Relaxed surfaces of ReMo5 (P21/m)

Miller indices refer to the conventional cell with roughly a = 2.7 Å, b = 4.4 Å, c = 15.4 Å, beta = 90.1°. A slab's termination, or an adsorbate's site, needn't be the most stable one. Unless it was free, the lattice is the bulk crystal's, which may come from another functional.

A (010) slab (20 Mo and 4 Re atoms), relaxed in r2SCAN:
24
Lattice="2.7168 0 0 0.0063 15.4244 0 0 0 21.2337" pbc="T T F"
Re 2.255 0.655 7.442
Mo 0.475 3.15 7.356
Mo 1.385 5.748 7.359
Mo 2.256 8.354 7.358
Mo 0.426 10.96 7.352
Mo 1.344 13.556 7.355
Mo 1.348 1.925 9.519
Mo 2.268 4.497 9.497
Mo 0.457 7.067 9.491
Mo 1.352 9.638 9.483
Mo 2.27 12.221 9.467
Re 0.468 14.773 9.494
Re 2.255 0.652 11.74
Mo 2.267 8.357 11.743
Mo 0.455 10.927 11.737
Mo 1.375 13.499 11.715
Mo 0.453 3.204 11.766
Mo 1.371 5.786 11.751
Re 0.468 14.77 13.791
Mo 1.379 1.868 13.879
Mo 2.297 4.464 13.882
Mo 0.467 7.07 13.876
Mo 1.338 9.676 13.875
Mo 2.248 12.274 13.877

A (010) slab with H2O added as an adsorbate (2 H, 60 Mo, 1 O and 12 Re atoms), relaxed in r2SCAN with the first 36 atoms held:
75
Lattice="8.1504 0 0 0.0063 15.4244 0 0 0 21.2337" pbc="T T F"
Mo 0.475 3.15 6.106
Mo 3.192 3.15 6.106
Mo 5.909 3.15 6.106
Mo 1.385 5.748 6.109
Mo 4.102 5.748 6.109
Mo 6.819 5.748 6.109
Mo 2.256 8.354 6.108
Mo 4.973 8.354 6.108
Mo 7.69 8.354 6.108
Mo 0.426 10.96 6.102
Mo 3.143 10.96 6.102
Mo 5.86 10.96 6.102
Mo 1.344 13.556 6.105
Mo 4.061 13.556 6.105
Mo 6.777 13.556 6.105
Re 2.255 0.655 6.192
Re 4.972 0.655 6.192
Re 7.689 0.655 6.192
Mo 2.268 4.497 8.247
Mo 4.985 4.497 8.247
Mo 7.701 4.497 8.247
Mo 0.457 7.067 8.241
Mo 3.173 7.067 8.241
Mo 5.89 7.067 8.241
Mo 1.352 9.638 8.233
Mo 4.069 9.638 8.233
Mo 6.786 9.638 8.233
Mo 2.27 12.221 8.217
Mo 4.986 12.221 8.217
Mo 7.703 12.221 8.217
Re 0.468 14.773 8.244
Re 3.185 14.773 8.244
Re 5.901 14.773 8.244
Mo 1.348 1.925 8.269
Mo 4.065 1.925 8.269
Mo 6.781 1.925 8.269
Mo 1.376 13.482 10.444
Re 2.252 0.623 10.497
Re 4.995 0.659 10.499
Re 7.685 0.69 10.496
Mo 0.453 3.189 10.526
Mo 3.166 3.195 10.519
Mo 5.878 3.215 10.517
Mo 1.38 5.791 10.491
Mo 4.09 5.788 10.5
Mo 6.809 5.789 10.495
Mo 2.262 8.356 10.492
Mo 4.98 8.356 10.487
Mo 7.698 8.36 10.49
Mo 0.453 10.925 10.487
Mo 3.175 10.923 10.482
Mo 5.888 10.933 10.486
Mo 4.089 13.507 10.465
Mo 6.813 13.494 10.464
Re 0.523 14.721 12.479
Mo 4.086 1.869 12.627
Mo 2.284 4.472 12.637
Mo 5.012 4.473 12.638
Mo 7.72 4.538 12.583
Mo 0.469 7.082 12.639
Mo 3.18 7.07 12.63
Mo 5.895 7.087 12.625
Mo 1.332 9.68 12.629
Mo 4.053 9.678 12.621
Mo 6.762 9.666 12.63
Mo 2.259 12.264 12.612
Mo 4.968 12.274 12.632
Mo 7.674 12.275 12.63
Re 3.198 14.766 12.564
Re 5.905 14.773 12.552
Mo 6.791 1.799 12.684
Mo 1.388 1.93 12.673
O 8.133 1.788 14.629
H 8.115 0.932 15.087
H 0.009 2.516 15.267

A (010) slab with H2O added as an adsorbate (2 H, 60 Mo, 1 O and 12 Re atoms), relaxed in r2SCAN with the first 36 atoms held:
75
Lattice="8.1504 0 0 0.0063 15.4244 0 0 0 21.2337" pbc="T T F"
Mo 0.475 3.15 6.106
Mo 3.192 3.15 6.106
Mo 5.909 3.15 6.106
Mo 1.385 5.748 6.109
Mo 4.102 5.748 6.109
Mo 6.819 5.748 6.109
Mo 2.256 8.354 6.108
Mo 4.973 8.354 6.108
Mo 7.69 8.354 6.108
Mo 0.426 10.96 6.102
Mo 3.143 10.96 6.102
Mo 5.86 10.96 6.102
Mo 1.344 13.556 6.105
Mo 4.061 13.556 6.105
Mo 6.777 13.556 6.105
Re 2.255 0.655 6.192
Re 4.972 0.655 6.192
Re 7.689 0.655 6.192
Mo 2.268 4.497 8.247
Mo 4.985 4.497 8.247
Mo 7.701 4.497 8.247
Mo 0.457 7.067 8.241
Mo 3.173 7.067 8.241
Mo 5.89 7.067 8.241
Mo 1.352 9.638 8.233
Mo 4.069 9.638 8.233
Mo 6.786 9.638 8.233
Mo 2.27 12.221 8.217
Mo 4.986 12.221 8.217
Mo 7.703 12.221 8.217
Re 0.468 14.773 8.244
Re 3.185 14.773 8.244
Re 5.901 14.773 8.244
Mo 1.348 1.925 8.269
Mo 4.065 1.925 8.269
Mo 6.781 1.925 8.269
Re 2.264 0.632 10.477
Re 4.985 0.675 10.497
Re 7.687 0.657 10.506
Mo 0.439 3.192 10.521
Mo 3.17 3.21 10.515
Mo 5.886 3.205 10.515
Mo 1.378 5.789 10.498
Mo 4.091 5.785 10.501
Mo 6.806 5.79 10.496
Mo 2.263 8.353 10.491
Mo 4.979 8.359 10.491
Mo 7.698 8.358 10.491
Mo 0.457 10.922 10.487
Mo 3.173 10.931 10.486
Mo 5.888 10.927 10.486
Mo 1.373 13.5 10.461
Mo 4.095 13.496 10.462
Mo 6.814 13.493 10.462
Re 3.201 14.781 12.538
Re 5.927 14.765 12.522
Mo 1.377 1.846 12.583
Mo 4.107 1.881 12.615
Mo 2.296 4.47 12.633
Mo 5.012 4.482 12.638
Mo 7.732 4.48 12.602
Mo 0.467 7.073 12.633
Mo 3.181 7.074 12.633
Mo 5.898 7.071 12.623
Mo 1.333 9.672 12.627
Mo 4.048 9.673 12.622
Mo 6.766 9.677 12.626
Mo 2.247 12.276 12.621
Mo 4.969 12.276 12.624
Mo 7.684 12.276 12.628
Re 0.496 14.751 12.555
Mo 6.789 1.854 12.761
O 6.95 1.745 15.036
H 7.443 0.926 15.197
H 7.495 2.468 15.375

A (010) slab with NH3 added as an adsorbate (3 H, 60 Mo, 1 N and 12 Re atoms), relaxed in r2SCAN with the first 36 atoms held:
76
Lattice="8.1504 0 0 0.0063 15.4244 0 0 0 21.2337" pbc="T T F"
Mo 0.475 3.15 6.106
Mo 3.192 3.15 6.106
Mo 5.909 3.15 6.106
Mo 1.385 5.748 6.109
Mo 4.102 5.748 6.109
Mo 6.819 5.748 6.109
Mo 2.256 8.354 6.108
Mo 4.973 8.354 6.108
Mo 7.69 8.354 6.108
Mo 0.426 10.96 6.102
Mo 3.143 10.96 6.102
Mo 5.86 10.96 6.102
Mo 1.344 13.556 6.105
Mo 4.061 13.556 6.105
Mo 6.777 13.556 6.105
Re 2.255 0.655 6.192
Re 4.972 0.655 6.192
Re 7.689 0.655 6.192
Mo 2.268 4.497 8.247
Mo 4.985 4.497 8.247
Mo 7.701 4.497 8.247
Mo 0.457 7.067 8.241
Mo 3.173 7.067 8.241
Mo 5.89 7.067 8.241
Mo 1.352 9.638 8.233
Mo 4.069 9.638 8.233
Mo 6.786 9.638 8.233
Mo 2.27 12.221 8.217
Mo 4.986 12.221 8.217
Mo 7.703 12.221 8.217
Re 0.468 14.773 8.244
Re 3.185 14.773 8.244
Re 5.901 14.773 8.244
Mo 1.348 1.925 8.269
Mo 4.065 1.925 8.269
Mo 6.781 1.925 8.269
Re 4.985 0.635 10.479
Re 2.256 0.652 10.499
Re 7.706 0.678 10.492
Mo 0.451 3.205 10.511
Mo 3.153 3.188 10.524
Mo 5.885 3.212 10.511
Mo 1.373 5.788 10.497
Mo 4.092 5.789 10.497
Mo 6.807 5.786 10.5
Mo 2.264 8.358 10.491
Mo 4.979 8.352 10.491
Mo 7.695 8.358 10.491
Mo 0.454 10.928 10.486
Mo 3.174 10.922 10.486
Mo 5.89 10.933 10.486
Mo 1.381 13.489 10.46
Mo 4.089 13.505 10.464
Mo 6.813 13.498 10.463
Re 0.499 14.777 12.517
Re 5.919 14.782 12.541
Mo 4.09 1.845 12.585
Mo 6.828 1.879 12.609
Mo 2.295 4.478 12.605
Mo 5.014 4.468 12.629
Mo 7.728 4.479 12.637
Mo 0.463 7.07 12.625
Mo 3.185 7.071 12.633
Mo 5.899 7.074 12.634
Mo 1.334 9.676 12.625
Mo 4.051 9.672 12.628
Mo 6.764 9.672 12.622
Mo 2.251 12.276 12.625
Mo 4.966 12.275 12.623
Mo 7.687 12.278 12.624
Re 3.214 14.748 12.555
Mo 1.357 1.856 12.805
N 1.529 1.798 15.078
H 1.831 0.869 15.355
H 2.199 2.472 15.432
H 0.631 1.987 15.51

A (016) slab (40 Mo and 8 Re atoms), relaxed in r2SCAN:
48
Lattice="2.7168 0 0 0.0063 30.7615 0 0 0 21.313" pbc="T T F"
Mo 1.325 17.24 7.244
Mo 2.228 14.628 7.303
Mo 0.416 19.856 7.257
Mo 2.235 22.454 7.301
Mo 0.404 12.041 7.396
Mo 1.351 25.037 7.351
Mo 0.464 27.614 7.404
Mo 1.442 2.039 7.489
Mo 1.286 9.462 7.463
Mo 2.311 30.194 7.454
Re 0.531 4.551 7.599
Re 2.217 6.984 7.604
Mo 2.235 18.554 9.349
Mo 0.415 15.959 9.367
Mo 1.33 21.135 9.4
Re 2.225 10.839 9.536
Mo 1.304 13.385 9.462
Mo 0.434 23.705 9.465
Mo 2.262 26.277 9.517
Mo 0.486 0.657 9.619
Mo 1.38 28.849 9.57
Mo 2.313 3.206 9.682
Mo 1.403 5.769 9.738
Re 0.482 8.321 9.655
Mo 1.314 17.258 11.575
Mo 0.403 19.821 11.631
Re 2.234 14.706 11.658
Mo 2.231 22.37 11.694
Mo 1.343 24.939 11.743
Re 0.492 12.188 11.777
Mo 0.461 27.512 11.796
Mo 2.289 30.084 11.848
Mo 1.387 1.892 11.913
Mo 2.302 7.068 11.946
Mo 1.413 9.643 11.851
Mo 0.482 4.474 11.964
Re 0.499 16.044 13.709
Re 2.185 18.477 13.714
Mo 1.274 20.988 13.824
Mo 2.313 10.987 13.917
Mo 1.431 13.566 13.85
Mo 0.412 23.594 13.859
Mo 2.259 26.175 13.909
Mo 0.482 0.573 14.012
Mo 0.489 8.399 14.01
Mo 1.372 28.752 13.962
Mo 2.3 3.172 14.056
Mo 1.391 5.787 14.069

A (016) slab with H2O added as an adsorbate (2 H, 120 Mo, 1 O and 24 Re atoms), relaxed in r2SCAN with the first 72 atoms held:
147
Lattice="8.1504 0 0 0.0063 30.7615 0 0 0 21.313" pbc="T T F"
Mo 1.325 17.24 5.994
Mo 4.042 17.24 5.994
Mo 6.759 17.24 5.994
Mo 0.416 19.856 6.007
Mo 3.133 19.856 6.007
Mo 5.85 19.856 6.007
Mo 0.404 12.041 6.146
Mo 3.121 12.041 6.146
Mo 5.837 12.041 6.146
Mo 2.228 14.628 6.053
Mo 4.945 14.628 6.053
Mo 7.662 14.628 6.053
Mo 2.235 22.454 6.051
Mo 4.952 22.454 6.051
Mo 7.668 22.454 6.051
Mo 1.351 25.037 6.101
Mo 4.068 25.037 6.101
Mo 6.785 25.037 6.101
Mo 1.442 2.039 6.239
Mo 4.159 2.039 6.239
Mo 6.876 2.039 6.239
Mo 1.286 9.462 6.213
Mo 4.003 9.462 6.213
Mo 6.72 9.462 6.213
Mo 0.464 27.614 6.154
Mo 3.181 27.614 6.154
Mo 5.898 27.614 6.154
Mo 2.311 30.194 6.204
Mo 5.028 30.194 6.204
Mo 7.745 30.194 6.204
Re 0.531 4.551 6.349
Re 3.248 4.551 6.349
Re 5.965 4.551 6.349
Re 2.217 6.984 6.354
Re 4.934 6.984 6.354
Re 7.651 6.984 6.354
Mo 0.415 15.959 8.117
Mo 3.131 15.959 8.117
Mo 5.848 15.959 8.117
Mo 2.235 18.554 8.099
Mo 4.951 18.554 8.099
Mo 7.668 18.554 8.099
Mo 1.33 21.135 8.15
Mo 4.047 21.135 8.15
Mo 6.764 21.135 8.15
Mo 1.304 13.385 8.212
Mo 4.021 13.385 8.212
Mo 6.738 13.385 8.212
Mo 0.434 23.705 8.215
Mo 3.151 23.705 8.215
Mo 5.867 23.705 8.215
Re 2.225 10.839 8.286
Re 4.942 10.839 8.286
Re 7.659 10.839 8.286
Mo 2.262 26.277 8.267
Mo 4.979 26.277 8.267
Mo 7.696 26.277 8.267
Mo 1.38 28.849 8.32
Mo 4.097 28.849 8.32
Mo 6.814 28.849 8.32
Mo 0.486 0.657 8.369
Mo 3.202 0.657 8.369
Mo 5.919 0.657 8.369
Mo 2.313 3.206 8.432
Mo 5.03 3.206 8.432
Mo 7.747 3.206 8.432
Re 0.482 8.321 8.405
Re 3.199 8.321 8.405
Re 5.916 8.321 8.405
Mo 1.403 5.769 8.488
Mo 4.12 5.769 8.488
Mo 6.837 5.769 8.488
Re 7.637 14.728 10.293
Mo 1.33 17.246 10.326
Mo 4.014 17.221 10.324
Mo 6.756 17.261 10.318
Re 3.244 12.152 10.388
Re 4.93 14.716 10.404
Mo 0.405 19.81 10.375
Mo 3.117 19.821 10.382
Mo 5.833 19.813 10.375
Mo 2.229 22.366 10.442
Mo 4.946 22.367 10.444
Mo 7.657 22.367 10.444
Re 5.96 12.177 10.515
Mo 1.337 24.94 10.493
Mo 4.056 24.939 10.492
Mo 6.773 24.939 10.492
Mo 0.458 27.512 10.547
Mo 3.176 27.514 10.547
Mo 5.892 27.512 10.546
Mo 4.124 9.629 10.612
Mo 1.388 9.673 10.574
Mo 6.861 9.682 10.602
Mo 2.286 30.089 10.598
Mo 5.004 30.087 10.597
Mo 7.719 30.087 10.598
Mo 1.386 1.894 10.662
Mo 4.1 1.896 10.661
Mo 6.818 1.896 10.663
Mo 0.481 4.483 10.712
Mo 3.2 4.478 10.711
Mo 5.912 4.48 10.712
Mo 2.293 7.086 10.698
Mo 5.021 7.075 10.695
Mo 7.73 7.072 10.692
Re 0.579 12.347 10.739
Re 2.149 14.585 10.65
Re 0.546 15.912 12.441
Re 5.967 16.006 12.418
Re 7.622 18.448 12.441
Mo 4.03 13.556 12.519
Re 3.286 16.133 12.512
Re 2.167 18.456 12.475
Re 4.918 18.491 12.455
Mo 5.022 11.011 12.631
Mo 2.263 11.099 12.618
Mo 7.024 13.543 12.556
Mo 1.269 20.972 12.565
Mo 3.985 20.971 12.575
Mo 6.707 20.984 12.566
Mo 0.407 23.59 12.606
Mo 3.123 23.592 12.604
Mo 5.838 23.587 12.61
Mo 0.46 8.431 12.75
Mo 3.207 8.418 12.746
Mo 2.256 26.173 12.658
Mo 4.976 26.175 12.657
Mo 7.693 26.18 12.659
Mo 1.367 28.76 12.71
Mo 4.089 28.754 12.707
Mo 6.802 28.76 12.713
Mo 0.481 0.578 12.765
Mo 3.191 0.581 12.762
Mo 5.914 0.585 12.757
Mo 2.301 3.181 12.804
Mo 5.021 3.183 12.806
Mo 7.733 3.18 12.8
Mo 1.396 5.802 12.812
Mo 4.098 5.799 12.817
Mo 6.82 5.805 12.819
Mo 5.911 8.386 12.77
Mo 7.72 10.928 12.761
Mo 1.439 13.602 13.095
O 1.727 13.779 15.337
H 2.16 14.632 15.482
H 2.339 13.104 15.656

A (016) slab with H2O added as an adsorbate (2 H, 120 Mo, 1 O and 24 Re atoms), relaxed in r2SCAN with the first 72 atoms held:
147
Lattice="8.1504 0 0 0.0063 30.7615 0 0 0 21.313" pbc="T T F"
Mo 1.325 17.24 5.994
Mo 4.042 17.24 5.994
Mo 6.759 17.24 5.994
Mo 0.416 19.856 6.007
Mo 3.133 19.856 6.007
Mo 5.85 19.856 6.007
Mo 0.404 12.041 6.146
Mo 3.121 12.041 6.146
Mo 5.837 12.041 6.146
Mo 2.228 14.628 6.053
Mo 4.945 14.628 6.053
Mo 7.662 14.628 6.053
Mo 2.235 22.454 6.051
Mo 4.952 22.454 6.051
Mo 7.668 22.454 6.051
Mo 1.351 25.037 6.101
Mo 4.068 25.037 6.101
Mo 6.785 25.037 6.101
Mo 1.442 2.039 6.239
Mo 4.159 2.039 6.239
Mo 6.876 2.039 6.239
Mo 1.286 9.462 6.213
Mo 4.003 9.462 6.213
Mo 6.72 9.462 6.213
Mo 0.464 27.614 6.154
Mo 3.181 27.614 6.154
Mo 5.898 27.614 6.154
Mo 2.311 30.194 6.204
Mo 5.028 30.194 6.204
Mo 7.745 30.194 6.204
Re 0.531 4.551 6.349
Re 3.248 4.551 6.349
Re 5.965 4.551 6.349
Re 2.217 6.984 6.354
Re 4.934 6.984 6.354
Re 7.651 6.984 6.354
Mo 0.415 15.959 8.117
Mo 3.131 15.959 8.117
Mo 5.848 15.959 8.117
Mo 2.235 18.554 8.099
Mo 4.951 18.554 8.099
Mo 7.668 18.554 8.099
Mo 1.33 21.135 8.15
Mo 4.047 21.135 8.15
Mo 6.764 21.135 8.15
Mo 1.304 13.385 8.212
Mo 4.021 13.385 8.212
Mo 6.738 13.385 8.212
Mo 0.434 23.705 8.215
Mo 3.151 23.705 8.215
Mo 5.867 23.705 8.215
Re 2.225 10.839 8.286
Re 4.942 10.839 8.286
Re 7.659 10.839 8.286
Mo 2.262 26.277 8.267
Mo 4.979 26.277 8.267
Mo 7.696 26.277 8.267
Mo 1.38 28.849 8.32
Mo 4.097 28.849 8.32
Mo 6.814 28.849 8.32
Mo 0.486 0.657 8.369
Mo 3.202 0.657 8.369
Mo 5.919 0.657 8.369
Mo 2.313 3.206 8.432
Mo 5.03 3.206 8.432
Mo 7.747 3.206 8.432
Re 0.482 8.321 8.405
Re 3.199 8.321 8.405
Re 5.916 8.321 8.405
Mo 1.403 5.769 8.488
Mo 4.12 5.769 8.488
Mo 6.837 5.769 8.488
Mo 6.744 17.25 10.33
Mo 1.32 17.269 10.323
Mo 4.027 17.27 10.288
Re 2.223 14.655 10.413
Re 4.956 14.75 10.436
Re 7.684 14.695 10.414
Mo 0.398 19.816 10.377
Mo 3.115 19.827 10.38
Mo 5.836 19.828 10.373
Mo 2.226 22.37 10.444
Mo 4.943 22.372 10.446
Mo 7.659 22.375 10.442
Re 0.498 12.148 10.511
Re 3.227 12.243 10.542
Re 5.915 12.188 10.523
Mo 1.34 24.943 10.492
Mo 4.054 24.941 10.492
Mo 6.773 24.941 10.494
Mo 0.458 27.514 10.546
Mo 3.175 27.513 10.546
Mo 5.891 27.514 10.545
Mo 1.43 9.632 10.597
Mo 4.144 9.627 10.591
Mo 6.858 9.641 10.594
Mo 2.287 30.086 10.598
Mo 5.004 30.086 10.597
Mo 7.721 30.085 10.597
Mo 1.384 1.892 10.662
Mo 4.101 1.893 10.662
Mo 6.817 1.895 10.663
Mo 0.484 4.473 10.711
Mo 3.2 4.474 10.711
Mo 5.918 4.47 10.709
Mo 2.305 7.06 10.696
Mo 5.02 7.072 10.695
Mo 7.737 7.062 10.695
Re 3.264 16.09 12.386
Re 4.903 18.469 12.443
Re 0.503 16.03 12.465
Re 5.95 16.044 12.492
Re 2.167 18.476 12.468
Re 7.623 18.478 12.468
Mo 2.304 10.925 12.607
Mo 6.862 13.562 12.591
Mo 1.264 21 12.573
Mo 3.982 20.983 12.571
Mo 6.705 20.982 12.568
Mo 0.411 23.588 12.608
Mo 3.125 23.599 12.613
Mo 5.837 23.598 12.608
Mo 5.03 10.972 12.673
Mo 7.755 10.991 12.676
Mo 4.173 13.479 12.662
Mo 1.412 13.645 12.669
Mo 2.257 26.173 12.658
Mo 4.974 26.179 12.662
Mo 7.689 26.182 12.658
Mo 1.367 28.76 12.713
Mo 4.087 28.754 12.711
Mo 6.803 28.756 12.712
Mo 0.479 0.574 12.761
Mo 3.194 0.577 12.763
Mo 5.912 0.577 12.762
Mo 2.301 3.169 12.806
Mo 5.017 3.175 12.807
Mo 7.733 3.175 12.807
Mo 1.397 5.791 12.823
Mo 4.113 5.787 12.819
Mo 6.827 5.789 12.813
Mo 0.489 8.389 12.754
Mo 3.22 8.389 12.778
Mo 5.926 8.407 12.77
O 2.777 13.706 14.591
H 2.747 14.576 15.021
H 2.769 12.995 15.248

A (016) slab with NH3 added as an adsorbate (3 H, 120 Mo, 1 N and 24 Re atoms), relaxed in r2SCAN with the first 72 atoms held:
148
Lattice="8.1504 0 0 0.0063 30.7615 0 0 0 21.313" pbc="T T F"
Mo 1.325 17.24 5.994
Mo 4.042 17.24 5.994
Mo 6.759 17.24 5.994
Mo 0.416 19.856 6.007
Mo 3.133 19.856 6.007
Mo 5.85 19.856 6.007
Mo 0.404 12.041 6.146
Mo 3.121 12.041 6.146
Mo 5.837 12.041 6.146
Mo 2.228 14.628 6.053
Mo 4.945 14.628 6.053
Mo 7.662 14.628 6.053
Mo 2.235 22.454 6.051
Mo 4.952 22.454 6.051
Mo 7.668 22.454 6.051
Mo 1.351 25.037 6.101
Mo 4.068 25.037 6.101
Mo 6.785 25.037 6.101
Mo 1.442 2.039 6.239
Mo 4.159 2.039 6.239
Mo 6.876 2.039 6.239
Mo 1.286 9.462 6.213
Mo 4.003 9.462 6.213
Mo 6.72 9.462 6.213
Mo 0.464 27.614 6.154
Mo 3.181 27.614 6.154
Mo 5.898 27.614 6.154
Mo 2.311 30.194 6.204
Mo 5.028 30.194 6.204
Mo 7.745 30.194 6.204
Re 0.531 4.551 6.349
Re 3.248 4.551 6.349
Re 5.965 4.551 6.349
Re 2.217 6.984 6.354
Re 4.934 6.984 6.354
Re 7.651 6.984 6.354
Mo 0.415 15.959 8.117
Mo 3.131 15.959 8.117
Mo 5.848 15.959 8.117
Mo 2.235 18.554 8.099
Mo 4.951 18.554 8.099
Mo 7.668 18.554 8.099
Mo 1.33 21.135 8.15
Mo 4.047 21.135 8.15
Mo 6.764 21.135 8.15
Mo 1.304 13.385 8.212
Mo 4.021 13.385 8.212
Mo 6.738 13.385 8.212
Mo 0.434 23.705 8.215
Mo 3.151 23.705 8.215
Mo 5.867 23.705 8.215
Re 2.225 10.839 8.286
Re 4.942 10.839 8.286
Re 7.659 10.839 8.286
Mo 2.262 26.277 8.267
Mo 4.979 26.277 8.267
Mo 7.696 26.277 8.267
Mo 1.38 28.849 8.32
Mo 4.097 28.849 8.32
Mo 6.814 28.849 8.32
Mo 0.486 0.657 8.369
Mo 3.202 0.657 8.369
Mo 5.919 0.657 8.369
Mo 2.313 3.206 8.432
Mo 5.03 3.206 8.432
Mo 7.747 3.206 8.432
Re 0.482 8.321 8.405
Re 3.199 8.321 8.405
Re 5.916 8.321 8.405
Mo 1.403 5.769 8.488
Mo 4.12 5.769 8.488
Mo 6.837 5.769 8.488
Re 7.636 14.726 10.296
Mo 1.327 17.249 10.323
Mo 4.014 17.22 10.325
Mo 6.755 17.261 10.318
Re 3.241 12.158 10.396
Re 4.93 14.712 10.41
Mo 0.404 19.811 10.375
Mo 3.117 19.821 10.382
Mo 5.832 19.812 10.375
Mo 2.229 22.366 10.442
Mo 4.945 22.367 10.444
Mo 7.658 22.366 10.444
Re 5.953 12.176 10.513
Mo 1.337 24.94 10.493
Mo 4.056 24.939 10.492
Mo 6.773 24.939 10.492
Mo 0.458 27.512 10.547
Mo 3.176 27.514 10.547
Mo 5.892 27.512 10.546
Mo 4.123 9.631 10.611
Mo 1.39 9.672 10.575
Mo 6.861 9.68 10.6
Re 2.152 14.6 10.624
Mo 2.286 30.089 10.598
Mo 5.004 30.087 10.597
Mo 7.719 30.087 10.598
Mo 1.386 1.894 10.663
Mo 4.101 1.896 10.661
Mo 6.818 1.896 10.663
Mo 0.482 4.483 10.712
Mo 3.2 4.478 10.711
Mo 5.912 4.48 10.712
Mo 2.293 7.085 10.699
Mo 5.021 7.075 10.694
Mo 7.73 7.072 10.692
Re 0.571 12.339 10.714
Re 0.546 15.91 12.432
Re 5.97 16.007 12.422
Re 7.623 18.447 12.442
Mo 7.016 13.545 12.548
Mo 4.027 13.554 12.532
Re 3.285 16.126 12.506
Re 2.169 18.454 12.473
Re 4.919 18.491 12.456
Mo 5.025 11.014 12.629
Mo 2.26 11.098 12.62
Mo 1.269 20.971 12.565
Mo 3.985 20.97 12.575
Mo 6.706 20.984 12.566
Mo 0.407 23.59 12.607
Mo 3.123 23.592 12.604
Mo 5.838 23.586 12.609
Mo 3.21 8.418 12.746
Mo 2.257 26.173 12.658
Mo 4.976 26.175 12.657
Mo 7.693 26.18 12.659
Mo 1.367 28.76 12.71
Mo 4.089 28.754 12.707
Mo 6.802 28.76 12.713
Mo 0.481 0.579 12.765
Mo 3.191 0.581 12.762
Mo 5.914 0.585 12.757
Mo 2.302 3.181 12.804
Mo 5.021 3.183 12.806
Mo 7.733 3.181 12.8
Mo 1.396 5.803 12.811
Mo 4.099 5.8 12.817
Mo 6.821 5.806 12.819
Mo 0.461 8.434 12.751
Mo 5.912 8.389 12.769
Mo 7.727 10.935 12.754
Mo 1.447 13.593 13.098
N 1.555 13.789 15.356
H 1.988 14.674 15.599
H 2.096 13.042 15.781
H 0.624 13.772 15.759
